Relaxed structures: P41212 SiO2(101) on C2/c Ta2O5(100)

2 cells of SiO2(101) on 3 of Ta2O5(100), with [010] along [010]; the film is strained by −2.3% and −2.3% in the plane and −0.6% along its normal. The learned potential PET-MAD placed the film on the substrate, for up to three pairs of terminations. DFT then relaxed up to 6 Å on each side of the interface, with the rest of the substrate held and the rest of the film rigid, and the same atoms of each slab alone.

The strained slab of P41212 SiO2(101) alone (80 O and 40 Si atoms), relaxed in r2SCAN+rVV10:
120
Lattice="4.8378 0 0 0 16.5326 0 0 0 33.6" pbc="T T F"
O 2.176 1.902 7.026
O 3.852 9.063 7.823
Si 2.683 2.843 8.129
O 2.434 4.511 8.054
O 2.937 12.037 8.115
O 0.778 6.598 8.334
O 1.802 14.539 8.347
Si 3.57 10.529 8.546
O 4.288 2.729 8.558
Si 4.503 7.732 8.712
Si 0.513 15.31 8.842
O 0.26 10.999 8.852
Si 2.068 5.756 8.979
Si 2.807 13.396 8.994
O 4.203 14.254 9.018
O 3.202 6.921 9.123
O 0.353 0.244 9.267
Si 0.41 1.971 9.552
O 1.93 2.424 9.589
O 2.57 10.188 9.807
O 0.435 8.556 9.9
Si 0.969 10.075 9.991
O 1.982 5.181 10.528
O 2.343 13.189 10.533
O 4.68 2.117 11.06
O 0.24 10.668 11.295
Si 2.468 5.543 12.03
O 2.081 15.344 12.028
O 2.165 7.124 12.086
Si 2.498 13.784 12.065
O 4.036 5.362 12.503
O 4.036 13.629 12.503
O 2.752 1.319 12.621
Si 4.298 1.759 12.561
O 2.752 9.586 12.621
Si 4.298 10.025 12.561
O 0.334 0.487 13.028
O 0.334 8.753 13.028
Si 1.88 0.047 13.09
O 1.618 4.709 13.148
Si 1.88 8.313 13.09
O 1.618 12.975 13.148
O 4.525 2.976 13.586
Si 0.075 4.538 13.576
O 4.525 11.243 13.586
Si 0.075 12.804 13.576
O 2.263 7.806 14.575
O 2.263 16.073 14.575
O 4.686 5.101 15.07
O 4.686 13.368 15.07
Si 2.494 0.104 16.068
O 2.108 1.666 16.056
Si 2.494 8.37 16.068
O 2.108 9.932 16.056
O 4.036 8.198 16.496
O 4.036 16.464 16.496
O 2.752 4.155 16.614
Si 4.298 4.595 16.554
O 2.752 12.421 16.614
Si 4.298 12.861 16.554
O 0.334 3.323 17.021
O 0.334 11.589 17.021
Si 1.88 2.883 17.083
O 1.618 7.545 17.14
Si 1.88 11.149 17.083
O 1.618 15.811 17.14
O 4.525 5.812 17.579
Si 0.075 7.373 17.569
O 4.525 14.078 17.579
Si 0.075 15.64 17.569
O 2.263 2.376 18.567
O 2.263 10.642 18.567
O 4.686 7.937 19.062
O 4.686 16.203 19.062
O 2.108 4.501 20.049
O 2.108 12.768 20.049
Si 2.494 2.94 20.06
Si 2.494 11.206 20.06
O 4.036 2.768 20.488
Si 4.298 7.43 20.546
O 4.036 11.034 20.488
Si 4.298 15.697 20.546
O 2.752 6.991 20.606
O 2.752 15.257 20.606
O 0.334 6.158 21.014
O 0.334 14.425 21.014
O 1.618 2.114 21.133
Si 1.88 5.718 21.075
O 1.618 10.38 21.133
Si 1.88 13.985 21.075
O 4.53 0.376 21.594
Si 0.072 1.945 21.565
O 4.53 8.642 21.594
Si 0.072 10.211 21.565
O 2.331 5.234 22.526
O 2.331 13.5 22.526
O 4.693 2.462 23.088
O 4.693 10.729 23.088
Si 2.845 5.524 24.019
Si 2.845 13.791 24.019
O 4.408 5.265 24.136
O 4.408 13.532 24.136
O 2.554 7.169 24.25
O 2.554 15.435 24.25
Si 4.521 2.066 24.639
Si 4.521 10.333 24.639
Si 2.047 0.269 24.747
Si 2.047 8.535 24.747
O 0.535 0.652 24.873
O 2.995 1.501 24.899
O 0.535 8.919 24.873
O 2.995 9.768 24.899
O 1.969 4.694 25.043
O 1.969 12.96 25.043
Si 0.395 4.846 25.546
Si 0.395 13.112 25.546
O 0.005 3.204 25.674
O 0.005 11.47 25.674
O 0.141 5.845 26.684
O 0.141 14.111 26.684
